Relaxed surfaces of Ba2PdAs2O8 (C2/m)

Miller indices refer to the conventional cell with roughly a = 12.7 Å, b = 5.4 Å, c = 7.2 Å, beta = 105.9°. A slab's termination, or an adsorbate's site, needn't be the most stable one. Unless it was free, the lattice is the bulk crystal's, which may come from another functional.

A (001) slab (4 As, 4 Ba, 16 O and 2 Pd atoms), relaxed in r2SCAN+rVV10:
26
Lattice="5.346 0 0 -2.673 6.2023 0 0 0 27.4055" pbc="T T F"
O 2.673 0.142 8.027
O 0 3.491 7.992
Ba 2.673 2.642 8.498
As 0 4.924 8.868
O -1.349 4.743 9.944
O 1.349 4.743 9.944
Pd 0 0.011 10.309
O 1.335 1.492 10.676
O 4.011 1.492 10.676
As 2.673 1.294 11.741
Ba 0 3.528 12.212
O 0 6.083 12.604
O 2.673 2.629 12.761
O 0 1.594 14.645
O 0 4.343 14.802
Ba 2.673 0.696 15.193
As 0 2.93 15.665
O 1.338 2.731 16.729
O 4.008 2.731 16.729
Pd 2.673 4.212 17.096
O -1.349 5.683 17.461
O 1.349 5.683 17.461
As 0 5.502 18.537
Ba 0 1.581 18.908
O 2.673 0.732 19.413
O 0 4.082 19.378
